Relaxed surfaces of Sr3Mg6Si5 (P63/m)

Miller indices refer to the conventional cell with roughly a = 7.4 Å, c = 13.4 Å. A slab's termination, or an adsorbate's site, needn't be the most stable one. Unless it was free, the lattice is the bulk crystal's, which may come from another functional.

A (12-33) slab (60 Mg, 50 Si and 30 Sr atoms), relaxed in r2SCAN with the first 56 atoms held:
140
Lattice="15.5184 0 0 -1.793 19.655 0 0 0 27.064" pbc="T T F"
Sr 12.068 8.05 11.5
Sr 3.273 19.503 11.482
Si 7.302 2.082 11.634
Sr 4.606 3.736 11.678
Si 1.631 8.642 11.687
Mg 8.808 12.541 11.692
Mg 14.824 6.012 11.825
Mg 8.334 17.284 11.769
Mg 1.957 1.544 11.867
Mg 14.35 10.755 11.902
Si 9.23 6.504 11.959
Si 3.57 13.066 12.019
Mg 6.181 14.669 12
Si 13.429 19.628 12.079
Si 1.471 4.381 12.318
Mg 8.72 9.34 12.396
Si 11.33 10.943 12.377
Si 5.67 17.505 12.437
Mg 14.736 2.81 12.529
Mg 0.55 13.254 12.494
Mg 6.566 6.725 12.627
Mg 0.076 17.997 12.571
Sr 12.087 0.618 12.718
Mg 6.092 11.468 12.704
Si 13.269 15.366 12.709
Si 9.391 2.272 12.762
Sr 11.627 4.506 12.914
Sr 2.832 15.959 12.896
Sr 3.273 6.763 13.632
Sr 10.275 14.964 13.65
Si 5.51 8.996 13.784
Sr 2.813 10.651 13.829
Si -0.162 15.557 13.838
Mg 7.015 19.456 13.842
Mg 8.334 4.544 13.919
Mg 0.164 8.458 14.017
Mg 13.031 12.926 13.975
Si 7.437 13.419 14.109
Mg 12.557 17.669 14.052
Si 3.57 0.326 14.169
Mg 6.181 1.929 14.15
Si 13.429 6.887 14.229
Si -0.322 11.296 14.468
Mg 6.927 16.254 14.546
Si 9.537 17.857 14.527
Mg 0.55 0.514 14.644
Si 5.67 4.764 14.587
Mg 0.076 5.257 14.721
Mg 12.943 9.725 14.679
Mg 4.773 13.639 14.777
Si 13.269 2.626 14.859
Sr 10.294 7.532 14.868
Si 7.598 9.187 14.913
Mg 4.299 18.382 14.854
Sr 2.832 3.219 15.046
Sr 9.834 11.42 15.064
Mg 9.273 0.92 7.874
Si 5.299 19.021 8.122
Si 9.163 3.559 8.204
Mg 2.626 18.901 8.344
Sr 6.278 2.466 8.439
Mg 7.594 17.518 8.512
Mg 9.04 13.122 8.645
Si 1.194 1.644 8.714
Sr 13.636 1.395 9.086
Mg 11.079 4.863 9.248
Sr 5.424 12.59 9.258
Si 3.341 1.485 9.462
Si 7.368 15 9.463
Sr 4.64 16.399 9.499
Mg -0.335 18.915 9.748
Mg 10 10.634 9.797
Si 9.176 19.273 9.799
Mg 0.376 3.852 9.885
Mg 1.966 14.126 9.924
Mg 7.668 7.748 10.02
Si -0.305 12.749 10.04
Si 5.451 6.165 10.107
Si 1.562 16.999 10.105
Mg 10.204 2.244 10.276
Si 7.402 10.529 10.348
Si 13.33 4.171 10.425
Mg 7.948 4.581 10.439
Sr 12.179 13.255 10.391
Mg 2.648 6.302 10.478
Mg 1.724 11.167 10.562
Si 9.482 14.979 10.616
Sr 11.643 17.309 10.576
Mg 6.476 19.455 10.579
Mg -0.514 15.419 10.659
Sr 4.635 9.064 10.75
Si -0.509 8.433 10.985
Sr 10.243 2.293 15.824
Mg 6.53 11.41 15.925
Mg 13.622 15.489 15.904
Mg 12.917 0.164 16.03
Si -0.115 2.821 15.981
Mg 6.896 6.775 16.01
Sr 1.467 13.657 15.963
Si 3.633 15.983 15.958
Sr 0.972 17.628 16.046
Mg 12.649 4.979 16.113
Si 1.61 7.271 16.089
Si 7.485 0.696 16.218
Mg 4.254 8.704 16.317
Si 11.563 13.823 16.398
Mg 7.018 3.569 16.601
Si 3.845 11.609 16.738
Mg 11.055 16.654 16.686
Si 13.337 18.229 16.662
Mg 14.423 7.36 16.822
Mg 13.493 12.013 16.788
Si 9.379 5.254 16.97
Sr 8.452 14.523 17.122
Si 5.749 15.933 17.066
Mg 4.885 0.96 17.212
Si 11.441 9.637 17.167
Mg 4.535 5.393 17.326
Sr 7.931 18.321 17.255
Sr 1.076 10.027 17.374
Mg 13.564 2.727 17.904
Si 13.634 9.667 17.906
Mg 4.177 17.926 17.898
Sr 8.47 8.981 17.964
Mg 5.428 13.413 17.995
Sr 1.207 0.882 18.118
Mg 11.522 7.058 18.146
Si 3.431 3.066 18.234
Sr 0.988 5.006 18.229
Mg 10.404 11.945 18.231
Si 5.633 7.649 18.328
Si 7.669 11.917 18.434
Si 11.456 1.158 18.518
Si 13.445 5.381 18.649
Mg 5.471 10.319 18.566
Mg 11.119 4.03 18.724
Mg 11.237 18.716 18.726
Si 5.637 3.152 18.89
Sr 8.178 1.464 19.173
Sr 7.404 5.541 19.519
